Relaxed surfaces of In2Te (P-3m1)

Miller indices refer to the conventional cell with roughly a = 4.4 Å, c = 5.5 Å. A slab's termination, or an adsorbate's site, needn't be the most stable one. Unless it was free, the lattice is the bulk crystal's, which may come from another functional.

A (01-11) slab (10 In and 5 Te atoms), relaxed in r2SCAN+rVV10:
15
Lattice="4.361 0 0 -2.1805 6.6635 0 0 0 26.7997" pbc="T T F"
Te 2.18 6.497 7.14
In 2.18 2.113 7.162
In 0 4.427 7.38
In 2.18 6.517 10.166
Te 2.18 2.095 10.281
In 0 4.264 10.375
In 2.18 6.504 13.347
Te 0 4.281 13.4
In 2.18 2.058 13.452
In 0 4.298 16.425
Te 2.18 6.467 16.519
In 2.18 2.045 16.634
In 0 4.135 19.42
In 2.18 6.449 19.637
Te 2.18 2.065 19.66

A (02-21) slab (18 In and 9 Te atoms), relaxed in r2SCAN+rVV10:
27
Lattice="4.361 0 0 -2.1805 11.6112 0 0 0 29.8236" pbc="T T F"
In -0.001 4.048 7.274
Te 2.181 6.214 7.714
In -0.001 8.37 8.338
In 2.181 10.601 9.134
Te 2.181 1.082 9.477
In -0.001 3.22 10.234
In 2.183 5.443 10.568
Te -0.001 7.575 11.35
In 2.179 9.644 11.988
In 2.181 0.252 12.384
Te -0.001 2.39 13.093
In 2.179 4.537 13.598
In 0 6.685 14.376
Te 2.18 8.877 14.912
In 0 11.068 15.448
In 0.001 1.606 16.225
Te 2.182 3.752 16.73
In -0.001 5.89 17.439
In 2.182 8.109 17.835
Te 0.001 10.179 18.474
In -0.002 0.699 19.256
In 2.181 2.922 19.589
Te -0.001 5.06 20.346
In 2.18 7.153 20.69
In 0.001 9.383 21.485
Te 2.18 11.539 22.109
In 2.181 2.094 22.549

A (01-12) slab (14 In and 7 Te atoms), relaxed in r2SCAN+rVV10:
21
Lattice="4.361 0 0 0 9.3377 0 0 0 29.1235" pbc="T T F"
In 2.18 2.155 7.242
Te 0 9.295 7.911
In 2.18 7.368 8.813
In 0 5.061 9.232
Te 2.18 3.03 10.223
In 0 0.933 10.774
In 2.18 8.21 11.703
Te 0 6.092 12.244
In 2.18 4.055 13.098
In 0 1.929 13.809
Te 2.18 9.165 14.562
In 0 7.064 15.315
In 2.18 4.938 16.025
Te 0 2.901 16.879
In 2.18 0.782 17.42
In 0 8.059 18.35
Te 2.18 5.963 18.9
In 0 3.931 19.891
In 2.18 1.625 20.311
Te 0 9.036 21.213
In 2.18 6.837 21.882

A (10-10) slab (8 In and 4 Te atoms), relaxed in r2SCAN+rVV10:
12
Lattice="4.361 0 0 0 5.4899 0 0 0 28.188" pbc="T T F"
In 0 3.506 7.23
Te 2.18 5.412 8.374
In 0 1.689 9.733
In 2.18 3.712 10.81
Te 0 5.478 12.198
In 2.18 1.869 13.372
In 0 3.621 14.816
Te 2.18 0.012 15.99
In 0 1.778 17.378
In 2.18 3.801 18.455
Te 0 0.078 19.814
In 2.18 1.984 20.958

A (0001) slab (6 In and 3 Te atoms), relaxed in r2SCAN+rVV10:
9
Lattice="4.361 0 0 -2.1805 3.7767 0 0 0 28.9558" pbc="T T F"
In 2.18 1.259 7.117
Te 0 0 9.009
In 0 2.518 10.817
In 2.18 1.259 12.664
Te 0 0 14.478
In 0 2.518 16.292
In 2.18 1.259 18.139
Te 0 0 19.947
In 0 2.518 21.839
